Relaxed surfaces of MgZnNiTi3O9 (P3)

Miller indices refer to the conventional cell with roughly a = 5.1 Å, c = 14.1 Å. A slab's termination, or an adsorbate's site, needn't be the most stable one. Unless it was free, the lattice is the bulk crystal's, which may come from another functional.

A (0001) slab (2 Mg, 2 Ni, 18 O, 6 Ti and 2 Zn atoms), relaxed in r2SCAN with the first 21 atoms held:
30
Lattice="5.0463 0 0 -2.5231 4.3702 0 0 0 27.797" pbc="T T F"
Zn 0 0 6.711
O 1.843 0.054 6.982
O 4.078 1.569 6.982
O 1.649 2.747 6.982
Ti 0 2.913 7.799
Ti 2.523 1.457 8.315
O 0.848 1.619 9.182
O -1.546 2.826 9.182
O 0.697 4.296 9.182
Mg 0 0 10.098
Ni 0 2.913 10.603
O 1.551 0.065 11.57
O 4.215 1.311 11.57
O 1.803 2.995 11.57
Ti 2.523 1.457 12.346
Ti 0 0 12.988
O 3.369 0.167 13.783
O 0.983 1.37 13.783
O 3.218 2.834 13.783
Mg 0 2.913 14.691
Ni 2.523 1.457 15.202
O -0.732 1.523 16.17
O 1.57 2.975 16.17
O -0.838 4.242 16.17
Ti 0 0 17.027
Ti 0 2.913 17.558
O 0.673 1.401 18.36
O -1.647 3.087 18.36
O 0.973 4.253 18.36
Zn 2.523 1.457 18.574

A (0001) slab (2 Mg, 2 Ni, 18 O, 6 Ti and 2 Zn atoms), relaxed in r2SCAN with the first 21 atoms held:
30
Lattice="5.0463 0 0 -2.5231 4.3702 0 0 0 27.797" pbc="T T F"
Zn 2.523 1.457 6.722
O 0.675 1.397 6.939
O -1.65 3.087 6.939
O 0.976 4.256 6.939
Ti 0 2.913 7.738
Ti 0 0 8.273
O -0.719 1.536 9.129
O 1.552 2.98 9.129
O -0.834 4.225 9.129
Ni 2.523 1.457 10.095
Mg 0 2.913 10.606
O 3.369 0.167 11.514
O 0.983 1.37 11.514
O 3.218 2.834 11.514
Ti 0 0 12.309
Ti 2.523 1.457 12.951
O 1.551 0.065 13.727
O 4.215 1.311 13.727
O 1.803 2.995 13.727
Ni 0 2.913 14.694
Mg 0 0 15.199
O 0.851 1.597 16.148
O -1.566 2.835 16.148
O 0.715 4.309 16.148
Ti 2.523 1.457 17.019
Ti 0 2.913 17.516
O 1.845 0.05 18.343
O 4.08 1.573 18.343
O 1.644 2.747 18.343
Zn 0 0 18.602

A (0001) slab with H added as an adsorbate (1 H, 2 Mg, 2 Ni, 18 O, 6 Ti and 2 Zn atoms, net moment 0.9 μB), relaxed in r2SCAN with the first 21 atoms held:
31
Lattice="5.0463 0 0 -2.5231 4.3702 0 0 0 27.797" pbc="T T F"
Zn 0 0 6.711
O 1.843 0.054 6.982
O 4.078 1.569 6.982
O 1.649 2.747 6.982
Ti 0 2.913 7.799
Ti 2.523 1.457 8.315
O 0.848 1.619 9.182
O -1.546 2.826 9.182
O 0.697 4.296 9.182
Mg 0 0 10.098
Ni 0 2.913 10.603
O 1.551 0.065 11.57
O 4.215 1.311 11.57
O 1.803 2.995 11.57
Ti 2.523 1.457 12.346
Ti 0 0 12.988
O 3.369 0.167 13.783
O 0.983 1.37 13.783
O 3.218 2.834 13.783
Mg 0 2.913 14.691
Ni 2.523 1.457 15.202
O -0.802 1.449 16.213
O -0.782 4.227 16.228
O 1.538 2.912 16.252
Ti -2.409 4.341 17.074
Ti -0.001 2.687 17.479
O -1.632 2.998 18.411
O 0.667 1.269 18.531
Zn 2.507 1.398 18.567
O 0.993 4.154 18.593
H 1.609 4.021 19.323

A (0001) slab with H added as an adsorbate (1 H, 2 Mg, 2 Ni, 18 O, 6 Ti and 2 Zn atoms, net moment 1 μB), relaxed in r2SCAN with the first 21 atoms held:
31
Lattice="5.0463 0 0 -2.5231 4.3702 0 0 0 27.797" pbc="T T F"
Zn 2.523 1.457 6.722
O 0.675 1.397 6.939
O -1.65 3.087 6.939
O 0.976 4.256 6.939
Ti 0 2.913 7.738
Ti 0 0 8.273
O -0.719 1.536 9.129
O 1.552 2.98 9.129
O -0.834 4.225 9.129
Ni 2.523 1.457 10.095
Mg 0 2.913 10.606
O 3.369 0.167 11.514
O 0.983 1.37 11.514
O 3.218 2.834 11.514
Ti 0 0 12.309
Ti 2.523 1.457 12.951
O 1.551 0.065 13.727
O 4.215 1.311 13.727
O 1.803 2.995 13.727
Ni 0 2.913 14.694
Mg 0 0 15.199
O 0.852 1.529 16.174
O -1.566 2.937 16.223
O 0.755 4.259 16.213
Ti 2.655 1.432 17.091
Ti 0.035 2.688 17.395
O 1.649 2.611 18.416
O 4.094 1.48 18.496
O -0.661 4.313 18.547
Zn 2.481 4.237 18.59
H 2.305 0.303 19.321

A (0001) slab (2 Mg, 2 Ni, 18 O, 6 Ti and 2 Zn atoms), relaxed in HSE06+D4 with the first 21 atoms held:
30
Lattice="5.0463 0 0 -2.5231 4.3702 0 0 0 27.797" pbc="T T F"
Zn 0 0 6.711
O 1.843 0.054 6.982
O 4.078 1.569 6.982
O 1.649 2.747 6.982
Ti 0 2.913 7.799
Ti 2.523 1.457 8.315
O 0.848 1.619 9.182
O -1.546 2.826 9.182
O 0.697 4.296 9.182
Mg 0 0 10.098
Ni 0 2.913 10.603
O 1.551 0.065 11.57
O 4.215 1.311 11.57
O 1.803 2.995 11.57
Ti 2.523 1.457 12.346
Ti 0 0 12.988
O 3.369 0.167 13.783
O 0.983 1.37 13.783
O 3.218 2.834 13.783
Mg 0 2.913 14.691
Ni 2.523 1.457 15.202
O -0.715 1.522 16.166
O 1.563 2.99 16.166
O -0.848 4.229 16.166
Ti 0 0 17.019
Ti 0 2.913 17.528
O 0.67 1.405 18.326
O -1.641 3.088 18.326
O 0.972 4.248 18.326
Zn 2.523 1.457 18.559
